Relaxed structures: F-43m CdS(100) on C2/c V2Se9(110)

4 cells of CdS(100) on 1 of V2Se9(110), with [01-1] along [001]; the film is strained by +1.9% and −4.8% in the plane and +2.3% along its normal. The learned potential PET-MAD placed the film on the substrate, for up to three pairs of terminations. DFT then relaxed up to 6 Å on each side of the interface, with the rest of the substrate held and the rest of the film rigid, and the same atoms of each slab alone.

The interface (32 Cd, 32 S, 54 Se and 12 V atoms), relaxed in r2SCAN+rVV10:
130
Lattice="8.1498 0 0 -0.5548 8.178 0 0 0 64" pbc="T T F"
Se 5.01 5.797 7.646
Se 3.109 3.157 8.488
Se 7.029 5.812 8.752
V 5.429 4.095 9.309
Se 5.545 1.676 9.641
Se 1.713 4.207 10.062
Se 1.178 0.809 10.198
Se 2.638 7.87 10.226
Se 7.366 3.017 10.454
V 3.165 2.186 10.83
Se 4.413 4.621 11.265
Se 0.354 6.111 12.322
Se 6.149 7.09 12.332
V 2.14 0.204 12.441
Se 4.249 1.508 12.98
Se 2.251 2.63 13.134
Se 7.84 0.729 13.285
Se 2.791 6.322 13.291
Se 6.31 4.296 14.455
V 7.312 6.608 14.559
Se 1.61 7.539 14.924
Se 0.136 4.526 15.606
Se 5.24 7.455 15.703
Se 3.765 4.442 16.386
V 6.214 5.373 16.751
Se 7.215 7.684 16.854
Se 6.24 3.074 18.024
Se 2.585 5.659 18.018
Se 3.695 1.149 18.225
Se 1.72 2.322 18.245
V 3.792 3.599 18.875
Se 7.421 4.897 18.931
Se 5.003 5.891 18.986
Se 7.214 0.364 20.425
Se 0.928 7.548 20.37
V 2.694 1.662 20.481
Se 4.765 2.939 21.111
Se 2.79 4.113 21.131
Se 0.245 2.188 21.332
Se 3.346 7.78 21.338
Se 6.865 5.755 22.502
V -0.283 8.066 22.605
Se 2.72 0.819 22.97
Se 6.35 0.736 23.75
Se 0.69 5.984 23.653
Se 4.32 5.9 24.433
V 6.768 6.832 24.797
Se 0.175 0.965 24.901
Se 6.829 4.544 26.071
Se 3.103 7.041 26.084
Se 2.367 3.661 26.213
Se 4.363 2.537 26.289
V 4.378 5.007 26.899
Se -0.194 6.405 26.98
Se 5.548 7.323 27.048
Se 2.072 0.785 28.48
V 3.247 3.095 28.486
Se 7.534 2.028 28.645
Se 3.346 5.549 29.094
Se 0.858 3.781 29.181
Se 5.302 4.338 29.185
Se 4.287 0.995 29.407
V 0.743 1.588 30.597
Se 3.174 2.269 31.124
Se 6.571 8.038 31.099
Se 0.661 7.403 31.485
S 0.329 2.993 32.343
S 3.533 6.406 32.316
Cd 2.263 4.384 33.184
Cd 5.56 7.248 33.516
Cd 1.962 7.768 33.841
Cd 6.689 3.079 34.048
S 2.34 1.712 35.077
S 5.971 5.217 35.082
S 6.35 0.949 35.236
S 1.802 5.629 35.328
Cd 0.389 1.245 36.632
Cd 4.229 1.246 36.67
Cd -0.242 5.336 36.725
Cd 3.914 5.316 36.659
S 0.057 3.299 38.159
S 4.132 3.299 38.159
S -0.22 7.388 38.159
S 3.855 7.388 38.159
Cd 2.095 3.298 39.668
Cd 6.17 3.298 39.668
Cd 1.817 7.387 39.668
Cd 5.892 7.387 39.668
S 2.233 1.254 41.158
S 6.308 1.254 41.158
S 1.956 5.343 41.158
S 6.031 5.343 41.158
Cd 0.196 1.254 42.668
Cd 4.271 1.254 42.668
Cd -0.081 5.343 42.668
Cd 3.994 5.343 42.668
S 0.057 3.299 44.158
S 4.132 3.299 44.158
S -0.22 7.388 44.158
S 3.855 7.388 44.158
Cd 2.095 3.298 45.667
Cd 6.17 3.298 45.667
Cd 1.817 7.387 45.667
Cd 5.892 7.387 45.667
S 2.233 1.254 47.157
S 6.308 1.254 47.157
S 1.956 5.343 47.157
S 6.031 5.343 47.157
Cd 0.196 1.254 48.666
Cd 4.271 1.254 48.666
Cd -0.081 5.343 48.666
Cd 3.994 5.343 48.666
S 0.057 3.299 50.156
S 4.132 3.299 50.156
S -0.22 7.388 50.156
S 3.855 7.388 50.156
Cd 2.076 3.308 51.657
Cd 6.188 3.287 51.656
Cd 1.836 7.376 51.656
Cd 5.874 7.397 51.657
S 2.236 1.251 53.125
S 6.033 5.34 53.125
S 6.316 1.255 53.181
S 1.964 5.344 53.181
Cd 0.227 0.797 54.611
Cd 4.264 1.699 54.6
Cd 4.024 4.886 54.611
Cd -0.088 5.788 54.6
S 4.089 3.281 56.366
S -0.263 7.37 56.366

The strained slab of F-43m CdS(100) alone (32 Cd and 32 S atoms), relaxed in r2SCAN+rVV10:
64
Lattice="8.1498 0 0 -0.5548 8.178 0 0 0 38.4" pbc="T T F"
S 0.354 3.395 6.974
S 3.477 6.787 7.298
Cd 1.988 4.798 7.979
Cd 7.1 3.068 8.858
Cd 5.282 7.031 8.964
Cd 2.175 7.968 9.018
S 6.347 1.033 10.174
S 2.264 1.811 10.218
S 6.018 5.018 10.218
S 1.881 5.735 10.358
Cd 0.31 1.231 11.713
Cd 4.252 1.277 11.719
Cd 3.934 5.297 11.741
Cd -0.149 5.35 11.769
S 0.072 3.304 13.227
S 4.147 3.304 13.227
S -0.205 7.393 13.227
S 3.869 7.393 13.227
Cd 2.11 3.304 14.736
Cd 6.184 3.304 14.736
Cd 1.832 7.393 14.736
Cd 5.907 7.393 14.736
S 2.248 1.26 16.226
S 6.323 1.26 16.226
S 1.971 5.349 16.226
S 6.045 5.349 16.226
Cd 0.211 1.259 17.736
Cd 4.286 1.259 17.736
Cd -0.067 5.348 17.736
Cd 4.008 5.348 17.736
S 0.072 3.304 19.226
S 4.147 3.304 19.226
S -0.205 7.393 19.226
S 3.869 7.393 19.226
Cd 2.11 3.304 20.735
Cd 6.184 3.304 20.735
Cd 1.832 7.393 20.735
Cd 5.907 7.393 20.735
S 2.248 1.26 22.225
S 6.323 1.26 22.225
S 1.971 5.349 22.225
S 6.045 5.349 22.225
Cd 0.211 1.259 23.734
Cd 4.286 1.259 23.734
Cd -0.067 5.348 23.734
Cd 4.008 5.348 23.734
S 0.072 3.304 25.224
S 4.147 3.304 25.224
S -0.205 7.393 25.224
S 3.869 7.393 25.224
Cd 2.091 3.313 26.725
Cd 6.203 3.293 26.724
Cd 1.85 7.382 26.724
Cd 5.888 7.402 26.725
S 2.25 1.257 28.193
S 6.331 1.261 28.249
S 1.978 5.35 28.249
S 6.048 5.346 28.193
Cd 0.241 0.802 29.679
Cd 4.279 1.705 29.668
Cd 4.039 4.891 29.679
Cd -0.073 5.794 29.668
S 4.104 3.287 31.434
S -0.248 7.376 31.434

The interface (32 Cd, 32 S, 54 Se and 12 V atoms), relaxed in r2SCAN+rVV10:
130
Lattice="8.1498 0 0 -0.5548 8.178 0 0 0 60.48" pbc="T T F"
Se 5.01 5.797 6.514
Se 3.109 3.157 7.356
Se 7.029 5.812 7.62
V 5.429 4.095 8.177
Se 5.545 1.676 8.509
Se 1.713 4.207 8.93
Se 1.178 0.809 9.065
Se 2.638 7.87 9.093
Se 7.366 3.017 9.322
V 3.165 2.186 9.698
Se 4.413 4.621 10.133
Se 0.354 6.111 11.19
Se 6.149 7.09 11.2
V 2.14 0.204 11.309
Se 4.249 1.508 11.848
Se 2.251 2.63 12.002
Se 7.84 0.729 12.153
Se 2.791 6.322 12.159
Se 6.31 4.296 13.323
V 7.312 6.608 13.426
Se 1.61 7.539 13.791
Se 0.136 4.526 14.474
Se 5.24 7.455 14.57
Se 3.765 4.442 15.253
V 6.214 5.373 15.618
Se 7.215 7.684 15.722
Se 6.24 3.074 16.892
Se 2.585 5.659 16.886
Se 3.695 1.149 17.093
Se 1.72 2.322 17.113
V 3.792 3.599 17.743
Se 7.421 4.897 17.798
Se 5.003 5.891 17.854
Se 0.928 7.548 19.238
Se 7.214 0.364 19.293
V 2.694 1.662 19.348
Se 4.765 2.939 19.978
Se 2.79 4.113 19.999
Se 0.245 2.188 20.2
Se 3.346 7.78 20.206
Se 6.865 5.755 21.37
V -0.283 8.066 21.473
Se 2.72 0.819 21.838
Se 0.69 5.984 22.521
Se 6.35 0.736 22.617
Se 4.32 5.9 23.3
V 6.768 6.832 23.665
Se 0.175 0.965 23.769
Se 3.136 7.184 24.875
Se 6.793 4.556 25.002
Se 4.223 2.723 25.189
Se 2.207 3.837 25.289
V 4.334 5.158 25.778
Se -0.197 6.417 25.851
Se 5.562 7.409 25.871
Se 2.021 0.808 26.903
V 3.289 3.102 27.486
Se 3.233 5.678 27.927
Se 5.245 4.549 28.09
Se 4.864 1.097 28.245
Se 7.168 2.365 28.314
V 1.094 1.248 28.917
Se 1.082 3.689 28.878
Se 7.288 7.405 29.183
Se 3.372 2.142 29.76
Se 1.036 7.713 30.547
Cd 6.498 7.415 31.975
Cd 2.657 3.222 32.599
S 6.528 5.105 32.612
S 6.888 1.527 32.667
S 2.521 5.55 32.73
S 2.808 0.897 32.952
Cd 0.387 5.318 34.148
Cd 4.608 5.39 34.239
Cd 0.626 1.167 34.331
Cd 4.978 1.247 34.283
S 0.603 3.294 35.724
S 4.667 3.311 35.736
S 0.3 7.29 35.761
S 4.414 7.383 35.77
Cd 2.635 3.272 37.246
Cd 6.71 3.272 37.246
Cd 2.358 7.361 37.246
Cd 6.433 7.361 37.246
S 2.773 1.228 38.736
S 6.848 1.228 38.736
S 2.496 5.317 38.736
S 6.571 5.317 38.736
Cd 0.736 1.228 40.245
Cd 4.811 1.228 40.245
Cd 0.459 5.317 40.245
Cd 4.534 5.317 40.245
S 0.597 3.273 41.735
S 4.672 3.273 41.735
S 0.32 7.362 41.735
S 4.395 7.362 41.735
Cd 2.635 3.272 43.244
Cd 6.71 3.272 43.244
Cd 2.358 7.361 43.244
Cd 6.433 7.361 43.244
S 2.773 1.228 44.734
S 6.848 1.228 44.734
S 2.496 5.317 44.734
S 6.571 5.317 44.734
Cd 0.736 1.228 46.243
Cd 4.811 1.228 46.243
Cd 0.459 5.317 46.243
Cd 4.534 5.317 46.243
S 0.597 3.273 47.734
S 4.672 3.273 47.734
S 0.32 7.362 47.734
S 4.395 7.362 47.734
Cd 2.635 3.272 49.243
Cd 6.71 3.272 49.243
Cd 2.358 7.361 49.243
Cd 6.433 7.361 49.243
S 2.751 1.214 50.719
S 6.869 1.242 50.719
S 2.516 5.331 50.719
S 6.548 5.303 50.719
Cd 4.81 1.22 52.197
Cd 0.458 5.309 52.197
Cd 0.736 1.223 52.283
Cd 4.533 5.312 52.283
S 4.391 3.226 53.757
S 0.879 3.309 53.761
S 0.038 7.315 53.757
S 4.676 7.398 53.761
Cd 6.709 3.261 53.996
Cd 2.357 7.35 53.996

The strained slab of F-43m CdS(100) alone (32 Cd and 32 S atoms), relaxed in r2SCAN+rVV10:
64
Lattice="8.1498 0 0 -0.5548 8.178 0 0 0 34.56" pbc="T T F"
Cd 2.61 3.276 6.526
Cd 6.408 7.367 6.526
S 2.729 0.957 6.749
S 6.524 5.046 6.748
S 6.847 1.506 6.757
S 2.491 5.595 6.756
Cd 4.786 1.223 8.241
Cd 0.431 5.309 8.241
Cd 0.717 1.222 8.327
Cd 4.513 5.313 8.326
S 4.636 3.246 9.791
S 0.586 3.288 9.792
S 0.284 7.333 9.791
S 4.383 7.378 9.792
Cd 2.611 3.26 11.284
Cd 6.686 3.26 11.284
Cd 2.334 7.348 11.284
Cd 6.409 7.348 11.284
S 2.75 1.215 12.774
S 6.825 1.215 12.774
S 2.472 5.304 12.774
S 6.547 5.304 12.774
Cd 0.712 1.215 14.283
Cd 4.787 1.215 14.283
Cd 0.435 5.304 14.283
Cd 4.51 5.304 14.283
S 0.573 3.26 15.773
S 4.648 3.26 15.773
S 0.296 7.349 15.773
S 4.371 7.349 15.773
Cd 2.611 3.26 17.283
Cd 6.686 3.26 17.283
Cd 2.334 7.348 17.283
Cd 6.409 7.348 17.283
S 2.75 1.215 18.773
S 6.825 1.215 18.773
S 2.472 5.304 18.773
S 6.547 5.304 18.773
Cd 0.712 1.215 20.282
Cd 4.787 1.215 20.282
Cd 0.435 5.304 20.282
Cd 4.51 5.304 20.282
S 0.573 3.26 21.772
S 4.648 3.26 21.772
S 0.296 7.349 21.772
S 4.371 7.349 21.772
Cd 2.611 3.26 23.281
Cd 6.686 3.26 23.281
Cd 2.334 7.348 23.281
Cd 6.409 7.348 23.281
S 2.727 1.201 24.757
S 6.845 1.229 24.758
S 2.492 5.318 24.758
S 6.524 5.29 24.757
Cd 4.786 1.207 26.236
Cd 0.434 5.296 26.236
Cd 0.712 1.21 26.322
Cd 4.51 5.299 26.322
S 4.367 3.213 27.795
S 0.855 3.296 27.799
S 0.015 7.302 27.795
S 4.652 7.385 27.799
Cd 6.686 3.248 28.034
Cd 2.333 7.337 28.034
